Relaxed structures from a DFT study of gaseous Fe(C2H4)(CO)3; name: tricarbonyl(ethylene)iron

They can include metastable forms and fragments. An ion may have rearranged or come apart. Learned potentials proposed many of the starting structures.

The neutral form of Fe(C2H4)(CO)3 (5 C, 1 Fe, 4 H and 3 O atoms, triplet), relaxed in ωB97X-D3(BJ):
13
pbc="F F F"
Fe 0.346 0.33 -0.012
C -1.205 -0.476 1.184
C -1.224 -1.182 0.001
H -1.899 0.354 1.352
H -0.703 -0.879 2.069
H -0.732 -2.156 -0.085
H -1.925 -0.927 -0.799
C 0.199 2.151 -0.399
O 0.116 3.258 -0.667
C 0.775 -0.226 -1.711
O 1.067 -0.546 -2.77
C 2.063 0.197 0.71
O 3.122 0.103 1.126

The cation of Fe(C2H4)(CO)3 (5 C, 1 Fe, 4 H and 3 O atoms, charge +1, quartet), relaxed in ωB97X-D3(BJ):
13
pbc="F F F"
Fe 0.544 0.292 -0.081
C -1.603 -0.206 0.563
C -1.115 -1.295 -0.086
H -2.278 0.497 0.063
H -1.469 -0.077 1.645
H -0.568 -2.082 0.449
H -1.385 -1.503 -1.127
C 0.188 2.274 -0.232
O -0.021 3.376 -0.307
C 1.357 -0.356 -1.811
O 1.801 -0.731 -2.773
C 1.907 -0.009 1.432
O 2.642 -0.181 2.263

The anion of Fe(C2H4)(CO)3 (5 C, 1 Fe, 4 H and 3 O atoms, charge -1, doublet), relaxed in ωB97X-D3(BJ):
13
pbc="F F F"
Fe 0.471 0.098 -0.187
C -0.858 -0.498 1.225
C -1.301 -0.884 -0.08
H -1.35 0.33 1.749
H -0.448 -1.261 1.901
H -1.224 -1.936 -0.385
H -2.132 -0.351 -0.557
C 0.04 1.802 -0.551
O -0.28 2.897 -0.772
C 1.01 -0.413 -1.795
O 1.344 -0.73 -2.865
C 1.9 0.37 0.823
O 2.829 0.576 1.494

The neutral form of Fe(C2H4)(CO)2 (4 C, 1 Fe, 4 H and 2 O atoms, triplet), relaxed in ωB97X-D3(BJ):
11
pbc="F F F"
Fe -0.702 0.295 -0.004
C 1.051 -0.543 -0.691
C 1.113 -0.378 0.705
H 1.579 0.141 -1.348
H 0.872 -1.524 -1.12
H 0.981 -1.23 1.365
H 1.688 0.436 1.136
C -1.526 0.417 -1.66
O -1.96 0.459 -2.713
C -1.378 0.816 1.641
O -1.717 1.11 2.689

The cation of Fe(C2H4)(CO)2 (4 C, 1 Fe, 4 H and 2 O atoms, charge +1, quartet), relaxed in ωB97X-D3(BJ):
11
pbc="F F F"
Fe -0.95 0.374 -0.01
C 1.007 -0.568 -0.65
C 1.115 -0.267 0.671
H 1.402 0.098 -1.411
H 0.73 -1.567 -0.977
H 0.937 -1.019 1.434
H 1.588 0.654 0.999
C -1.406 0.39 -1.94
O -1.62 0.375 -3.04
C -1.321 0.684 1.914
O -1.482 0.846 3.011

The anion of Fe(C2H4)(CO)2 (4 C, 1 Fe, 4 H and 2 O atoms, charge -1, doublet), relaxed in ωB97X-D3(BJ):
11
pbc="F F F"
Fe -0.544 0.237 -0.059
C 1.016 -0.984 -0.394
C 1.319 -0.025 0.645
H 1.484 -0.876 -1.372
H 0.849 -2.027 -0.123
H 1.377 -0.361 1.681
H 2.01 0.79 0.432
C -1.827 -0.255 -1.155
O -2.697 -0.562 -1.872
C -1.248 1.585 0.824
O -1.738 2.477 1.395
